Relaxed structures from a DFT study of these cases:
- a 2-atom Ru cluster on α-cristobalite SiO2(101) with 4.9 NH2 per nm²
- a single Ru adatom on α-cristobalite SiO2(101) with 4.9 NH2 per nm²
- a 3-atom Ru cluster on α-cristobalite SiO2(101) with 4.9 NH2 per nm²
- a 4-atom Ru cluster on α-cristobalite SiO2(101) with 4.9 NH2 per nm²
- a 5-atom Ru cluster on α-cristobalite SiO2(101) with 4.9 NH2 per nm²
- a 6-atom Ru cluster on α-cristobalite SiO2(101) with 4.9 NH2 per nm²

They can include metastable forms and reference structures, such as a clean host or a free molecule. Learned potentials proposed many of the starting structures, and made any amorphous part.

A slab (H24N8O56RuSi32), relaxed in r2SCAN+rVV10 with the first 40 atoms held:
121
Lattice="12.8567 0 0 -2.0524 12.6918 0 0 0 27.6" pbc="T T F"
H 7.08 2.814 2
H 3.353 5.987 2
H -0.375 9.16 2
H 8.755 12.333 2
H 1.73 0.184 2.474
H 10.859 3.357 2.474
H 7.132 6.53 2.474
H 3.405 9.703 2.474
O 5.86 1.102 3.332
O 2.133 4.275 3.332
O 11.262 7.448 3.332
O 7.535 10.621 3.332
Si 6.589 2.542 3.355
Si 2.862 5.715 3.355
Si -0.866 8.888 3.355
Si 8.264 12.061 3.355
Si 2.254 0.294 3.843
O 9.267 0.518 3.774
Si 11.383 3.467 3.843
O 5.539 3.691 3.774
Si 7.656 6.64 3.843
O 1.812 6.864 3.774
Si 3.929 9.813 3.843
O 10.941 10.037 3.774
O 0 2.816 3.898
O 9.129 5.989 3.898
O 5.402 9.162 3.898
O 1.675 12.335 3.898
Si 5.232 0.017 4.345
O 2.383 1.84 4.29
Si 1.505 3.19 4.345
O 11.512 5.013 4.29
Si 10.634 6.363 4.345
O 7.785 8.186 4.29
Si 6.907 9.536 4.345
O 4.058 11.359 4.29
O 7.806 2.578 4.414
O 4.078 5.75 4.414
O 0.351 8.923 4.414
O 9.48 12.096 4.414
Si 5.377 4.899 4.838
Si 9.108 1.723 4.853
O 10.413 2.672 4.866
O 6.682 5.843 4.869
Si 1.651 8.068 4.853
O 2.951 9.025 4.862
Si 10.768 11.228 4.865
O -0.777 12.183 4.864
O 10.78 7.008 5.802
O 6.943 10.198 5.812
O 5.215 0.606 5.853
O 1.511 3.782 5.852
O 5.138 4.348 6.341
O 10.485 10.644 6.336
O 8.903 1.222 6.378
O 1.505 7.498 6.361
O 9.27 5.381 7.148
Si 10.049 6.82 7.217
O 5.413 8.639 7.242
Si 4.557 0.365 7.304
Si 0.883 3.518 7.315
Si 6.301 10.013 7.272
O 1.649 11.685 7.333
O 0.204 2.049 7.358
O 9.082 8.069 7.415
O 5.309 11.26 7.568
O 3.576 1.602 7.663
O -0.183 4.685 7.655
Si 9.386 1.453 7.905
Si 5.659 4.528 7.851
Si 1.96 7.697 7.901
Si 10.915 10.7 7.899
O 7.146 3.941 8.022
O -0.422 10.114 7.987
O 10.834 0.799 8.146
O 3.459 7.145 8.176
O 9.501 3.02 8.322
Si 8.668 4.412 8.282
O 5.77 6.09 8.302
O 1.988 9.251 8.349
O -1.795 12.269 8.34
O 5.715 0.378 8.434
Si 12.404 1.025 8.441
O 2.065 3.613 8.429
O 11.179 6.735 8.385
Si 5.023 7.552 8.366
O 7.423 9.991 8.421
Si 1.069 10.586 8.383
Si 3.381 2.746 8.785
O 4.659 3.746 8.84
Si -0.36 5.86 8.766
O 0.923 6.858 8.821
Si 8.563 8.836 8.819
Si 5.061 12.316 8.771
O 8.322 0.701 8.872
O 9.93 9.888 8.868
Ru 7.293 7.04 9.689
N 8.742 5.341 9.768
N 5.458 8.184 9.932
N -0.251 1.749 9.989
H 9.706 5.59 10.003
H 5.485 9.204 9.998
N 1.216 11.261 9.959
H 0.675 12.108 10.1
H 0.72 1.791 10.289
N 3.129 1.987 10.305
H -0.56 4.103 10.298
N -0.627 5.116 10.277
N 4.907 11.512 10.275
H 3.845 1.311 10.548
H 8.378 4.845 10.581
N 8.534 8.451 10.609
H 3.954 11.373 10.587
H 12.059 1.327 10.728
H 0.992 10.621 10.71
H 4.971 7.832 10.751
H 9.424 8.198 11.029
H 5.489 11.824 11.037
H 3.01 2.614 11.09
H -0.237 5.522 11.113
H 8.074 9.105 11.239

A slab (H24N8O56RuSi32), relaxed in r2SCAN+rVV10 with the first 40 atoms held:
121
Lattice="12.8567 0 0 -2.0524 12.6918 0 0 0 27.6" pbc="T T F"
H 7.08 2.814 2
H 3.353 5.987 2
H -0.375 9.16 2
H 8.755 12.333 2
H 1.73 0.184 2.474
H 10.859 3.357 2.474
H 7.132 6.53 2.474
H 3.405 9.703 2.474
O 5.86 1.102 3.332
O 2.133 4.275 3.332
O 11.262 7.448 3.332
O 7.535 10.621 3.332
Si 6.589 2.542 3.355
Si 2.862 5.715 3.355
Si -0.866 8.888 3.355
Si 8.264 12.061 3.355
Si 2.254 0.294 3.843
O 9.267 0.518 3.774
Si 11.383 3.467 3.843
O 5.539 3.691 3.774
Si 7.656 6.64 3.843
O 1.812 6.864 3.774
Si 3.929 9.813 3.843
O 10.941 10.037 3.774
O 0 2.816 3.898
O 9.129 5.989 3.898
O 5.402 9.162 3.898
O 1.675 12.335 3.898
Si 5.232 0.017 4.345
O 2.383 1.84 4.29
Si 1.505 3.19 4.345
O 11.512 5.013 4.29
Si 10.634 6.363 4.345
O 7.785 8.186 4.29
Si 6.907 9.536 4.345
O 4.058 11.359 4.29
O 7.806 2.578 4.414
O 4.078 5.75 4.414
O 0.351 8.923 4.414
O 9.48 12.096 4.414
Si 5.375 4.896 4.844
Si 1.653 8.07 4.846
Si 9.104 1.723 4.85
O 10.413 2.669 4.867
O 6.683 5.84 4.87
O 2.952 9.027 4.861
Si 10.771 11.229 4.87
O -0.778 12.188 4.863
O 5.227 0.624 5.84
O 10.788 6.989 5.814
O 6.946 10.201 5.81
O 1.497 3.783 5.85
O 1.513 7.484 6.344
O 8.855 1.226 6.367
O 5.131 4.35 6.352
O 10.529 10.662 6.358
O 9.294 5.353 7.161
Si 10.047 6.804 7.227
O 5.442 8.611 7.231
Si 4.564 0.404 7.291
Si 0.893 3.527 7.321
Si 6.304 10.001 7.269
O 1.657 11.723 7.329
O 0.158 2.086 7.389
O 9.076 8.051 7.412
O 3.584 1.65 7.612
O 5.294 11.231 7.57
O -0.146 4.71 7.698
Si 9.378 1.42 7.884
Si 5.663 4.502 7.862
Si 1.984 7.722 7.872
Si 10.937 10.705 7.931
O 10.833 0.758 8.023
O 7.156 3.919 8.002
O -0.395 10.145 8.067
O 3.471 7.146 8.159
O 9.508 2.982 8.336
Si 8.677 4.376 8.28
O 5.77 6.063 8.327
O 2.019 9.279 8.285
O 5.736 0.407 8.406
Si 12.377 1.015 8.435
O 2.081 3.611 8.42
O 11.16 6.731 8.424
Si 5.038 7.537 8.362
O 7.43 9.983 8.414
Si 1.116 10.624 8.399
O -1.808 12.271 8.407
Si 3.391 2.736 8.8
Si -0.342 5.909 8.769
O 0.934 6.907 8.797
Si 8.565 8.828 8.816
Si 5.052 12.303 8.763
O 8.341 0.659 8.871
O 4.696 3.702 8.875
O 9.942 9.864 8.867
Ru 7.295 7.028 9.692
N 8.726 5.308 9.769
N 5.466 8.177 9.926
N -0.271 1.673 10.012
H 9.685 5.556 10.01
H 5.487 9.199 9.991
N 1.363 11.29 9.955
H 1.228 12.292 10.062
H 12.104 2.553 10.169
N 3.15 1.985 10.308
N -0.581 5.194 10.318
N 4.874 11.495 10.263
H 3.906 11.326 10.522
H 2.186 1.902 10.609
H 0.18 4.586 10.6
H 8.352 4.814 10.577
N 8.519 8.457 10.61
H 4.975 7.827 10.743
H 0.941 10.809 10.737
H 12.35 1.041 10.766
H 9.407 8.229 11.046
H 5.389 11.861 11.049
H 3.775 2.174 11.074
H -0.743 5.846 11.075
H 8.036 9.108 11.225

A slab (H24N8O56RuSi32), relaxed in PBEsol with the first 40 atoms held:
121
Lattice="12.8567 0 0 -2.0524 12.6918 0 0 0 27.6" pbc="T T F"
H 7.08 2.814 2
H 3.353 5.987 2
H -0.375 9.16 2
H 8.755 12.333 2
H 1.73 0.184 2.474
H 10.859 3.357 2.474
H 7.132 6.53 2.474
H 3.405 9.703 2.474
O 5.86 1.102 3.332
O 2.133 4.275 3.332
O 11.262 7.448 3.332
O 7.535 10.621 3.332
Si 6.589 2.542 3.355
Si 2.862 5.715 3.355
Si -0.866 8.888 3.355
Si 8.264 12.061 3.355
Si 2.254 0.294 3.843
O 9.267 0.518 3.774
Si 11.383 3.467 3.843
O 5.539 3.691 3.774
Si 7.656 6.64 3.843
O 1.812 6.864 3.774
Si 3.929 9.813 3.843
O 10.941 10.037 3.774
O 0 2.816 3.898
O 9.129 5.989 3.898
O 5.402 9.162 3.898
O 1.675 12.335 3.898
Si 5.232 0.017 4.345
O 2.383 1.84 4.29
Si 1.505 3.19 4.345
O 11.512 5.013 4.29
Si 10.634 6.363 4.345
O 7.785 8.186 4.29
Si 6.907 9.536 4.345
O 4.058 11.359 4.29
O 7.806 2.578 4.414
O 4.078 5.75 4.414
O 0.351 8.923 4.414
O 9.48 12.096 4.414
Si 9.111 1.723 4.868
O 10.421 2.672 4.882
Si 5.378 4.898 4.851
O 6.689 5.842 4.886
Si 1.655 8.067 4.868
O 2.958 9.028 4.878
Si 10.77 11.227 4.879
O -0.771 12.184 4.88
O 10.78 7 5.816
O 6.948 10.194 5.821
O 5.21 0.6 5.866
O 1.516 3.777 5.861
O 8.906 1.242 6.41
O 5.128 4.353 6.363
O 1.519 7.508 6.39
O 10.488 10.655 6.364
O 9.257 5.366 7.164
Si 10.041 6.808 7.237
Si 4.559 0.345 7.327
Si 0.879 3.503 7.324
O 5.407 8.631 7.264
Si 6.303 10.005 7.287
O 0.21 2.021 7.367
O 9.072 8.068 7.426
O 1.661 11.652 7.361
O 5.306 11.261 7.57
O 3.554 1.57 7.696
O -0.204 4.665 7.653
Si 5.647 4.513 7.883
Si 1.971 7.686 7.944
Si 10.91 10.695 7.941
Si 9.379 1.467 7.952
O -0.424 10.104 8.039
O 7.134 3.912 8.057
O 10.829 0.812 8.21
O 3.477 7.143 8.238
Si 8.648 4.424 8.326
O 9.493 3.031 8.403
O 2.057 3.614 8.449
O 5.779 6.07 8.37
O 11.169 6.717 8.419
Si 5.053 7.557 8.425
O 1.984 9.234 8.436
O 7.424 10.002 8.445
Si 1.07 10.58 8.443
O -1.806 12.261 8.414
O 5.717 0.378 8.466
Si 12.408 1.032 8.492
Si 3.362 2.725 8.816
Si -0.366 5.828 8.789
O 0.93 6.821 8.85
Si 8.552 8.826 8.845
Si 5.063 12.299 8.796
O 8.32 0.695 8.92
O 4.652 3.718 8.877
O 9.93 9.868 8.915
Ru 7.275 7.045 9.713
N 8.711 5.385 9.804
N -0.208 1.79 10.026
H 9.69 5.641 10.021
N 5.495 8.195 9.996
N 1.229 11.286 10.01
H 5.516 9.232 10.053
H 0.697 12.156 10.121
H 0.786 1.794 10.303
N 3.078 1.986 10.35
H -0.558 4.035 10.281
N -0.633 5.064 10.297
N 4.902 11.46 10.292
H 3.807 1.322 10.626
H 8.359 4.89 10.636
N 8.464 8.461 10.644
H 3.926 11.326 10.573
H 12.101 1.382 10.785
H 5.004 7.845 10.825
H 0.972 10.662 10.777
H 2.942 2.644 11.12
H -0.178 5.443 11.124
H 9.343 8.225 11.116
H 5.45 11.815 11.073
H 7.955 9.119 11.246

A slab (H24N8O56RuSi32), relaxed in rev-vdW-DF2 with the first 40 atoms held:
121
Lattice="12.8567 0 0 -2.0524 12.6918 0 0 0 27.6" pbc="T T F"
H 7.08 2.814 2
H 3.353 5.987 2
H -0.375 9.16 2
H 8.755 12.333 2
H 1.73 0.184 2.474
H 10.859 3.357 2.474
H 7.132 6.53 2.474
H 3.405 9.703 2.474
O 5.86 1.102 3.332
O 2.133 4.275 3.332
O 11.262 7.448 3.332
O 7.535 10.621 3.332
Si 6.589 2.542 3.355
Si 2.862 5.715 3.355
Si -0.866 8.888 3.355
Si 8.264 12.061 3.355
Si 2.254 0.294 3.843
O 9.267 0.518 3.774
Si 11.383 3.467 3.843
O 5.539 3.691 3.774
Si 7.656 6.64 3.843
O 1.812 6.864 3.774
Si 3.929 9.813 3.843
O 10.941 10.037 3.774
O 0 2.816 3.898
O 9.129 5.989 3.898
O 5.402 9.162 3.898
O 1.675 12.335 3.898
Si 5.232 0.017 4.345
O 2.383 1.84 4.29
Si 1.505 3.19 4.345
O 11.512 5.013 4.29
Si 10.634 6.363 4.345
O 7.785 8.186 4.29
Si 6.907 9.536 4.345
O 4.058 11.359 4.29
O 7.806 2.578 4.414
O 4.078 5.75 4.414
O 0.351 8.923 4.414
O 9.48 12.096 4.414
Si 9.109 1.719 4.872
O 10.422 2.672 4.893
Si 5.378 4.895 4.857
O 6.69 5.844 4.897
Si 1.652 8.064 4.872
O 2.959 9.027 4.889
Si 10.769 11.224 4.884
O -0.769 12.184 4.891
O 10.781 7.014 5.812
O 6.948 10.206 5.822
O 5.214 0.615 5.864
O 1.512 3.788 5.863
O 8.89 1.213 6.405
O 5.128 4.331 6.366
O 1.497 7.481 6.387
O 10.474 10.635 6.362
O 9.278 5.363 7.169
Si 10.04 6.823 7.234
Si 4.556 0.359 7.325
Si 0.881 3.514 7.333
O 5.425 8.616 7.256
Si 6.306 10.008 7.292
O 0.219 2.026 7.383
O 9.047 8.068 7.421
O 1.665 11.657 7.352
O 5.29 11.25 7.59
O 3.546 1.583 7.696
O -0.21 4.674 7.674
Si 9.397 1.431 7.94
Si 5.672 4.495 7.881
Si 1.975 7.667 7.935
Si 10.929 10.671 7.932
O 7.163 3.887 8.043
O -0.404 10.062 7.998
O 10.846 0.748 8.16
O 3.479 7.091 8.196
Si 8.684 4.393 8.319
O 5.813 6.063 8.345
O 9.541 3.002 8.376
O 11.176 6.758 8.414
Si 5.047 7.529 8.399
O 2.029 9.227 8.401
Si 1.085 10.558 8.418
O -1.754 12.243 8.393
O 5.715 0.394 8.47
Si 12.419 1 8.48
O 2.064 3.635 8.459
O 7.424 10 8.458
Si 3.368 2.735 8.828
Si -0.375 5.851 8.8
Si 5.056 12.303 8.812
O 8.335 0.682 8.929
O 4.673 3.717 8.891
O 0.934 6.831 8.872
Si 8.558 8.823 8.864
O 9.95 9.855 8.921
Ru 7.298 7.026 9.745
N 8.741 5.332 9.817
N -0.262 1.734 10.037
N 5.468 8.165 9.98
N 1.215 11.239 10.004
H 9.717 5.567 10.063
H 5.481 9.197 10.051
H 0.653 12.084 10.141
H -0.595 4.075 10.328
N -0.676 5.098 10.313
N 4.886 11.482 10.318
H 0.713 1.76 10.36
N 3.088 1.989 10.362
H 3.805 1.31 10.63
H 8.371 4.817 10.628
H 3.916 11.352 10.617
N 8.499 8.46 10.677
H 12.02 1.313 10.769
H 4.967 7.805 10.798
H 0.989 10.587 10.757
H 2.961 2.639 11.139
H 9.39 8.222 11.126
H 5.458 11.808 11.093
H -0.284 5.505 11.158
H 8.005 9.113 11.297

A slab (H24N8O56Ru2Si32, net moment 4 μB), relaxed in r2SCAN+rVV10 with the first 40 atoms held:
122
Lattice="12.8567 0 0 -2.0524 12.6918 0 0 0 27.6" pbc="T T F"
H 7.08 2.814 2
H 3.353 5.987 2
H -0.375 9.16 2
H 8.755 12.333 2
H 1.73 0.184 2.474
H 10.859 3.357 2.474
H 7.132 6.53 2.474
H 3.405 9.703 2.474
O 5.86 1.102 3.332
O 2.133 4.275 3.332
O 11.262 7.448 3.332
O 7.535 10.621 3.332
Si 6.589 2.542 3.355
Si 2.862 5.715 3.355
Si -0.866 8.888 3.355
Si 8.264 12.061 3.355
Si 2.254 0.294 3.843
O 9.267 0.518 3.774
Si 11.383 3.467 3.843
O 5.539 3.691 3.774
Si 7.656 6.64 3.843
O 1.812 6.864 3.774
Si 3.929 9.813 3.843
O 10.941 10.037 3.774
O 0 2.816 3.898
O 9.129 5.989 3.898
O 5.402 9.162 3.898
O 1.675 12.335 3.898
Si 5.232 0.017 4.345
O 2.383 1.84 4.29
Si 1.505 3.19 4.345
O 11.512 5.013 4.29
Si 10.634 6.363 4.345
O 7.785 8.186 4.29
Si 6.907 9.536 4.345
O 4.058 11.359 4.29
O 7.806 2.578 4.414
O 4.078 5.75 4.414
O 0.351 8.923 4.414
O 9.48 12.096 4.414
Si 9.096 1.719 4.846
Si 5.38 4.898 4.837
O 10.41 2.663 4.868
O 6.682 5.85 4.863
Si 1.648 8.066 4.853
O 2.952 9.019 4.863
Si 10.776 11.236 4.852
O -0.777 12.193 4.865
O 5.263 0.637 5.837
O 10.681 6.999 5.823
O 6.961 10.186 5.817
O 1.569 3.757 5.863
O 8.812 1.17 6.338
O 5.193 4.326 6.331
O 1.454 7.49 6.349
O 10.567 10.652 6.342
Si 4.7 0.393 7.324
Si 0.973 3.573 7.349
O 9.357 5.307 7.317
Si 10.099 6.745 7.302
O 5.534 8.561 7.286
Si 6.361 9.948 7.288
O 0.153 2.182 7.433
O 1.825 11.701 7.362
O 5.358 11.156 7.648
O 3.728 1.624 7.723
O 0.006 4.814 7.663
O 9.042 7.911 7.657
O 10.9 0.631 7.79
Si 9.437 1.305 7.818
Si 5.804 4.564 7.806
Si 2.039 7.662 7.849
O 7.248 3.865 7.944
O -0.236 10.202 7.945
Si -1.724 10.807 7.851
O 3.512 7.006 7.955
O 5.939 6.119 8.207
O 9.594 2.842 8.302
Si 5.025 7.453 8.346
O 2.16 9.222 8.265
O -1.668 12.365 8.292
O 5.893 0.42 8.412
Si 12.366 1.022 8.355
Si 8.771 4.239 8.38
O 11.297 6.78 8.382
O 7.551 9.923 8.378
Si 1.278 10.576 8.399
O 2.159 3.556 8.479
Si 3.563 2.8 8.806
O 4.771 3.863 8.832
Si -0.25 5.933 8.823
Si 8.85 9.048 8.803
Si 5.15 12.251 8.825
O 8.505 0.524 8.886
O 1.056 6.894 8.88
O 10.163 9.995 8.857
N 8.961 4.896 9.939
N 5.232 8.091 9.913
N 12.207 1.656 9.975
H 11.78 2.582 10.025
N 1.458 11.157 9.993
H 8.78 5.887 10.074
H 5.024 9.076 10.056
N -0.555 5.217 10.32
N 8.604 8.324 10.324
N 4.888 11.518 10.335
H 0.808 11.897 10.288
N 3.516 2.153 10.43
H 4.019 1.273 10.529
Ru 1.416 1.772 10.55
H 7.632 8.232 10.599
H 11.754 1.047 10.651
H 8.631 4.369 10.734
H 11.353 5.185 10.663
H 4.896 7.552 10.698
H 1.439 10.446 10.714
H 3.927 11.479 10.652
H 0.141 5.054 11.028
H 9.178 8.625 11.097
H 5.531 11.673 11.095
H 3.855 2.779 11.154
Ru 1.343 0.422 12.261

A slab (H24N8O56Ru2Si32, net moment 4 μB), relaxed in r2SCAN+rVV10 with the first 40 atoms held:
122
Lattice="12.8567 0 0 -2.0524 12.6918 0 0 0 27.6" pbc="T T F"
H 7.08 2.814 2
H 3.353 5.987 2
H -0.375 9.16 2
H 8.755 12.333 2
H 1.73 0.184 2.474
H 10.859 3.357 2.474
H 7.132 6.53 2.474
H 3.405 9.703 2.474
O 5.86 1.102 3.332
O 2.133 4.275 3.332
O 11.262 7.448 3.332
O 7.535 10.621 3.332
Si 6.589 2.542 3.355
Si 2.862 5.715 3.355
Si -0.866 8.888 3.355
Si 8.264 12.061 3.355
Si 2.254 0.294 3.843
O 9.267 0.518 3.774
Si 11.383 3.467 3.843
O 5.539 3.691 3.774
Si 7.656 6.64 3.843
O 1.812 6.864 3.774
Si 3.929 9.813 3.843
O 10.941 10.037 3.774
O 0 2.816 3.898
O 9.129 5.989 3.898
O 5.402 9.162 3.898
O 1.675 12.335 3.898
Si 5.232 0.017 4.345
O 2.383 1.84 4.29
Si 1.505 3.19 4.345
O 11.512 5.013 4.29
Si 10.634 6.363 4.345
O 7.785 8.186 4.29
Si 6.907 9.536 4.345
O 4.058 11.359 4.29
O 7.806 2.578 4.414
O 4.078 5.75 4.414
O 0.351 8.923 4.414
O 9.48 12.096 4.414
Si 1.653 8.067 4.849
Si 10.78 11.241 4.845
Si 9.101 1.716 4.852
O 10.407 2.674 4.868
Si 5.374 4.889 4.851
O 6.682 5.844 4.869
O 2.955 9.023 4.866
O -0.775 12.197 4.866
O 5.293 0.668 5.816
O 1.496 3.838 5.835
O 10.632 6.968 5.838
O 6.983 10.178 5.826
O 8.899 1.114 6.336
O 5.144 4.299 6.334
O 10.604 10.649 6.336
O 1.477 7.493 6.35
Si 4.723 0.427 7.301
Si 0.981 3.6 7.346
Si 10.117 6.764 7.346
O 5.681 8.498 7.327
Si 6.413 9.935 7.314
O 1.879 11.711 7.318
O 0.168 2.207 7.388
O 9.432 5.329 7.559
O 3.701 1.618 7.667
O 9.093 7.955 7.72
O 5.364 11.105 7.673
Si 9.515 1.278 7.823
O 7.27 3.774 7.797
Si 5.803 4.45 7.805
O -0.028 4.781 7.83
Si 2.135 7.702 7.818
Si -1.625 10.848 7.814
O 10.992 0.623 7.89
O 3.593 7.034 7.907
O -0.168 10.171 7.925
O 5.944 6 8.23
O 2.24 9.255 8.239
O -1.482 12.409 8.214
O 9.651 2.83 8.25
O 11.417 6.93 8.316
O 5.931 0.436 8.373
Si 12.491 1.03 8.36
O 2.22 3.622 8.378
Si 8.719 4.157 8.431
Si 5.119 7.385 8.359
O 7.613 9.985 8.409
Si 1.343 10.599 8.362
Si 3.521 2.755 8.812
Si -0.163 6.051 8.818
Si 8.941 9.15 8.802
Si 5.174 12.253 8.811
O 8.549 0.501 8.868
O 4.849 3.685 8.872
O 1.168 6.944 8.878
O 10.219 10.133 8.853
N 5.342 7.987 9.931
N 1.518 11.225 9.936
N -0.229 1.542 9.989
N 8.526 4.644 10.029
H 5.135 8.958 10.134
H 1.315 12.209 10.086
N 3.253 2.051 10.338
H 11.999 2.278 10.285
N 4.924 11.544 10.336
N 8.884 8.427 10.384
H 9.147 5.31 10.506
N -0.554 5.677 10.472
H 8.046 7.87 10.547
H 2.291 2.004 10.648
H 3.956 11.408 10.604
H 12.606 0.805 10.681
H 8.028 4.07 10.691
H 11.887 4.782 10.7
Ru 10.634 7.119 10.695
H 5.151 7.401 10.728
H 1.176 10.676 10.711
H 3.877 2.264 11.099
H 0.174 5.871 11.149
H 5.482 11.845 11.118
H 8.959 9.082 11.158
Ru 10.414 6.975 12.869

A slab (H24N8O56Ru2Si32, net moment 4 μB), relaxed in r2SCAN+rVV10 with the first 40 atoms held:
122
Lattice="12.8567 0 0 -2.0524 12.6918 0 0 0 27.6" pbc="T T F"
H 7.08 2.814 2
H 3.353 5.987 2
H -0.375 9.16 2
H 8.755 12.333 2
H 1.73 0.184 2.474
H 10.859 3.357 2.474
H 7.132 6.53 2.474
H 3.405 9.703 2.474
O 5.86 1.102 3.332
O 2.133 4.275 3.332
O 11.262 7.448 3.332
O 7.535 10.621 3.332
Si 6.589 2.542 3.355
Si 2.862 5.715 3.355
Si -0.866 8.888 3.355
Si 8.264 12.061 3.355
Si 2.254 0.294 3.843
O 9.267 0.518 3.774
Si 11.383 3.467 3.843
O 5.539 3.691 3.774
Si 7.656 6.64 3.843
O 1.812 6.864 3.774
Si 3.929 9.813 3.843
O 10.941 10.037 3.774
O 0 2.816 3.898
O 9.129 5.989 3.898
O 5.402 9.162 3.898
O 1.675 12.335 3.898
Si 5.232 0.017 4.345
O 2.383 1.84 4.29
Si 1.505 3.19 4.345
O 11.512 5.013 4.29
Si 10.634 6.363 4.345
O 7.785 8.186 4.29
Si 6.907 9.536 4.345
O 4.058 11.359 4.29
O 7.806 2.578 4.414
O 4.078 5.75 4.414
O 0.351 8.923 4.414
O 9.48 12.096 4.414
Si 9.106 1.722 4.848
Si 5.376 4.894 4.85
Si 1.645 8.06 4.843
O 10.409 2.676 4.867
O 6.681 5.848 4.866
O 2.954 9.01 4.863
Si 10.784 11.238 4.859
O -0.778 12.203 4.861
O 5.206 0.63 5.839
O 1.536 3.871 5.801
O 10.69 7.013 5.816
O 6.925 10.176 5.834
O 1.427 7.396 6.298
O 8.922 1.166 6.355
O 5.199 4.327 6.358
O 10.63 10.683 6.369
O 0.236 2.204 7.329
Si 0.965 3.643 7.281
O 9.346 5.381 7.346
Si 10.123 6.799 7.302
Si 6.387 9.927 7.331
Si 4.687 0.396 7.354
O 5.601 8.516 7.357
O 1.911 11.674 7.508
O 3.665 1.607 7.743
O -0.081 4.806 7.666
O 9.099 7.993 7.652
Si 9.536 1.362 7.84
Si 5.807 4.502 7.846
O 3.544 6.916 7.831
Si 2.079 7.608 7.758
O 5.367 11.103 7.777
O 11.009 0.725 7.947
Si -1.596 10.864 7.859
O 7.276 3.852 7.96
O -0.116 10.291 7.983
O 2.267 9.162 8.075
O 6.003 0.591 8.303
O 9.648 2.911 8.285
O 2.213 3.73 8.307
O 5.941 6.052 8.292
Si 5.013 7.379 8.343
O -1.551 12.422 8.305
Si 12.528 1.105 8.375
Si 8.786 4.279 8.386
O 11.334 6.845 8.372
O 7.609 9.975 8.388
Si 1.42 10.482 8.607
Si 3.475 2.836 8.764
Si -0.23 5.963 8.798
Si 8.936 9.131 8.799
Si 5.174 12.355 8.772
O 8.563 0.57 8.867
O 4.808 3.741 8.882
O 1.11 6.88 8.851
O 10.25 10.071 8.869
N -0.108 1.776 9.937
N 5.081 7.985 9.948
N 8.976 4.931 9.952
H -0.417 2.732 10.088
H 8.805 5.926 10.073
H 4.484 8.791 10.128
N -0.483 5.258 10.332
N 8.683 8.405 10.325
N 1.064 9.837 10.309
H 2.065 2.149 10.445
N 3.084 2.252 10.367
H 1.144 8.831 10.422
N 4.867 11.739 10.392
Ru 2.86 10.907 10.463
H 11.398 5.137 10.584
H 7.719 8.322 10.621
H 12.505 1.203 10.733
H 8.599 4.419 10.737
H 4.918 7.307 10.681
H 5.575 11.062 10.677
Ru 3.852 0.179 10.761
H 0.27 10.179 10.83
H 3.403 2.87 11.106
H 0.053 5.597 11.115
H 9.282 8.66 11.093
H 4.853 12.482 11.09

A slab (H24N8O56Ru2Si32, net moment 4 μB), relaxed in r2SCAN+rVV10 with the first 40 atoms held:
122
Lattice="12.8567 0 0 -2.0524 12.6918 0 0 0 27.6" pbc="T T F"
H 7.08 2.814 2
H 3.353 5.987 2
H -0.375 9.16 2
H 8.755 12.333 2
H 1.73 0.184 2.474
H 10.859 3.357 2.474
H 7.132 6.53 2.474
H 3.405 9.703 2.474
O 5.86 1.102 3.332
O 2.133 4.275 3.332
O 11.262 7.448 3.332
O 7.535 10.621 3.332
Si 6.589 2.542 3.355
Si 2.862 5.715 3.355
Si -0.866 8.888 3.355
Si 8.264 12.061 3.355
Si 2.254 0.294 3.843
O 9.267 0.518 3.774
Si 11.383 3.467 3.843
O 5.539 3.691 3.774
Si 7.656 6.64 3.843
O 1.812 6.864 3.774
Si 3.929 9.813 3.843
O 10.941 10.037 3.774
O 0 2.816 3.898
O 9.129 5.989 3.898
O 5.402 9.162 3.898
O 1.675 12.335 3.898
Si 5.232 0.017 4.345
O 2.383 1.84 4.29
Si 1.505 3.19 4.345
O 11.512 5.013 4.29
Si 10.634 6.363 4.345
O 7.785 8.186 4.29
Si 6.907 9.536 4.345
O 4.058 11.359 4.29
O 7.806 2.578 4.414
O 4.078 5.75 4.414
O 0.351 8.923 4.414
O 9.48 12.096 4.414
Si 1.651 8.068 4.849
Si 10.776 11.233 4.842
Si 9.104 1.72 4.851
O 10.411 2.673 4.866
Si 5.378 4.893 4.852
O 6.681 5.848 4.864
O 2.954 9.022 4.864
O -0.779 12.193 4.866
O 5.282 0.657 5.823
O 1.466 3.799 5.848
O 10.667 7.034 5.805
O 6.955 10.184 5.818
O 10.57 10.594 6.311
O 8.923 1.155 6.356
O 5.188 4.326 6.35
O 1.47 7.501 6.352
Si 4.689 0.432 7.301
O 9.36 5.359 7.318
Si 10.085 6.801 7.284
O 5.616 8.538 7.346
Si 6.38 9.961 7.304
O 1.83 11.721 7.313
Si 0.98 3.615 7.377
O 0.226 2.188 7.528
O 5.355 11.157 7.65
O 3.697 1.644 7.668
O 9.038 7.971 7.654
Si 5.8 4.498 7.841
O -0.055 4.797 7.791
Si 2.083 7.701 7.838
Si -1.661 10.767 7.788
Si 9.49 1.332 7.86
O 7.284 3.87 7.916
O -0.19 10.12 7.89
O 10.962 0.668 7.989
O 3.543 7.036 7.951
O -1.514 12.344 8.121
O 9.64 2.884 8.29
O 5.911 6.054 8.274
O 11.322 6.894 8.32
O 2.214 9.258 8.259
Si 1.301 10.595 8.345
O 5.883 0.433 8.391
Si 12.495 0.961 8.389
O 2.253 3.705 8.359
Si 8.792 4.266 8.373
Si 5.062 7.427 8.386
O 7.592 10.008 8.373
Si 3.505 2.783 8.813
Si -0.251 6.049 8.809
Si 8.877 9.115 8.8
Si 5.147 12.277 8.809
O 8.499 0.557 8.877
O 4.842 3.703 8.871
O 1.08 6.955 8.873
O 10.21 10.045 8.851
N 8.998 4.925 9.925
N 1.43 11.245 9.917
N 5.267 8.06 9.956
N 12.574 1.288 10.105
H 8.678 5.868 10.115
H 5.056 9.042 10.104
H 1.115 12.201 10.055
N 3.132 2.058 10.308
N 8.633 8.403 10.326
N 4.904 11.543 10.326
N -0.628 5.539 10.43
H 0.615 1.03 10.515
Ru -0.388 3.398 10.548
H 11.856 0.808 10.641
H 7.661 8.276 10.59
H 3.938 11.445 10.613
H 8.93 4.337 10.742
H 11.258 5.722 10.68
H 4.944 7.512 10.74
H 1.15 10.674 10.701
H 3.907 1.789 10.9
H 2.429 2.548 10.874
H 9.188 8.712 11.108
H 5.495 11.8 11.101
H -0.016 5.881 11.165
Ru 0.37 3.288 12.59
